Relaxed point defects in W3Nb (Cmcm)

Each is one defect in a periodic cell, named by the atoms that it adds and removes. Nearby atoms may have rearranged, and its site needn't be the most stable one. Unless it was free, the lattice is the bulk crystal's, which may come from another functional.

Cu in place of one Nb atom (CuNb15W48), relaxed in r2SCAN:
64
Lattice="6.3916 -9.0375 0 6.3916 9.0375 0 -6.3916 0 9.0459" pbc="T T T"
W 6.396 -7.896 1.132
W 4.781 -5.637 1.132
W 3.234 -3.389 1.132
Cu 6.397 -3.439 1.133
W 9.558 -3.389 1.132
W 4.83 -1.152 1.132
W 7.961 -1.152 1.132
W 1.593 -1.128 1.132
Nb 3.202 1.133 1.132
W 6.396 1.12 1.132
Nb 9.589 1.134 1.132
W 1.618 3.399 1.132
W 4.781 3.39 1.132
W 8.01 3.39 1.132
Nb 6.396 5.652 1.132
W 4.806 7.909 1.132
W 3.206 -5.637 3.388
Nb 6.396 -5.62 3.365
W 1.619 -3.386 3.396
W 4.792 -3.379 3.374
W 7.999 -3.379 3.374
W 0.004 -1.125 3.393
Nb 3.208 -1.135 3.389
W 6.396 -1.149 3.369
Nb 9.583 -1.135 3.389
W -1.579 1.139 3.389
W 1.587 1.139 3.388
W 4.812 1.129 3.39
W 7.979 1.129 3.39
W 3.193 3.4 3.389
Nb 6.395 3.389 3.396
W 4.78 5.651 3.395
W 4.784 -5.642 5.647
Nb 6.396 -3.382 5.641
W 1.615 3.396 5.647
W 1.615 -5.642 5.663
Nb 0.004 -3.382 5.669
W 3.2 -3.388 5.655
W -1.58 -1.13 5.656
W 1.588 -1.13 5.656
W 4.811 -1.13 5.655
W 7.98 -1.13 5.654
Nb -3.192 1.136 5.655
W 0.004 1.13 5.655
Nb 3.2 1.137 5.655
W 6.396 1.13 5.655
W 4.784 3.395 5.663
W 3.2 5.65 5.655
W 1.587 -7.898 7.922
Nb 0.004 -5.619 7.946
W 3.193 -5.638 7.922
W -1.599 -3.379 7.937
W 1.607 -3.379 7.936
W 4.78 -3.386 7.915
Nb -3.184 -1.135 7.921
W 0.004 -1.149 7.941
Nb 3.192 -1.135 7.921
W -1.58 1.129 7.92
W 1.588 1.129 7.92
W 4.813 1.139 7.922
Nb 0.004 3.389 7.914
W 3.206 3.4 7.922
W 1.618 5.652 7.914
W 0.004 7.913 7.918

Cu in place of one W atom (CuNb16W47), relaxed in r2SCAN:
64
Lattice="6.3916 -9.0375 0 6.3916 9.0375 0 -6.3916 0 9.0459" pbc="T T T"
W 4.785 -5.652 1.132
W 3.199 -3.387 1.132
Nb 6.401 -3.388 1.132
W 1.587 -1.12 1.132
W 4.81 -1.129 1.132
W 7.977 -1.137 1.132
W -0.004 1.126 1.132
W 6.389 1.13 1.132
Nb 9.588 1.133 1.132
Nb 3.181 1.152 1.132
Cu 1.645 3.398 1.132
W 4.75 3.395 1.132
W 8.001 3.39 1.132
W 3.195 5.639 1.132
Nb 6.39 5.652 1.132
W 4.811 7.91 1.132
W 3.203 -5.645 3.394
W 1.615 -3.386 3.394
W 4.792 -3.392 3.386
W 0.003 -1.128 3.395
Nb 3.199 -1.126 3.389
W 6.393 -1.124 3.392
W -1.575 1.138 3.391
W 1.59 1.144 3.382
W 4.805 1.136 3.388
W 7.978 1.133 3.394
Nb 0.023 3.386 3.365
W 3.207 3.395 3.406
Nb 6.394 3.389 3.394
W 1.622 5.64 3.382
W 4.781 5.649 3.393
Nb 3.198 7.904 3.392
W 1.613 3.39 5.646
Nb 0.004 5.647 5.648
W 1.613 -5.647 5.664
W 4.783 -5.648 5.655
Nb 0.004 -3.39 5.662
W 3.2 -3.387 5.651
W -1.581 -1.129 5.658
W 1.587 -1.129 5.655
W 4.811 -1.129 5.653
W 7.978 -1.129 5.655
Nb -3.192 1.134 5.653
W 0.003 1.135 5.65
Nb 3.2 1.134 5.657
W 6.395 1.135 5.66
W 4.783 3.39 5.655
W 3.2 5.651 5.659
W 1.59 -7.893 7.928
Nb 0.023 -5.651 7.945
W -1.599 -3.392 7.924
W 1.622 -3.397 7.928
W 4.781 -3.388 7.917
Nb -3.193 -1.126 7.921
W 0.001 -1.124 7.918
Nb 3.198 -1.133 7.918
W -1.587 1.136 7.923
W 1.586 1.133 7.916
W 4.817 1.138 7.919
W -3.184 3.395 7.904
Nb 0.002 3.389 7.916
W 3.203 3.393 7.917
W 1.615 5.652 7.916
W 0.003 7.91 7.915
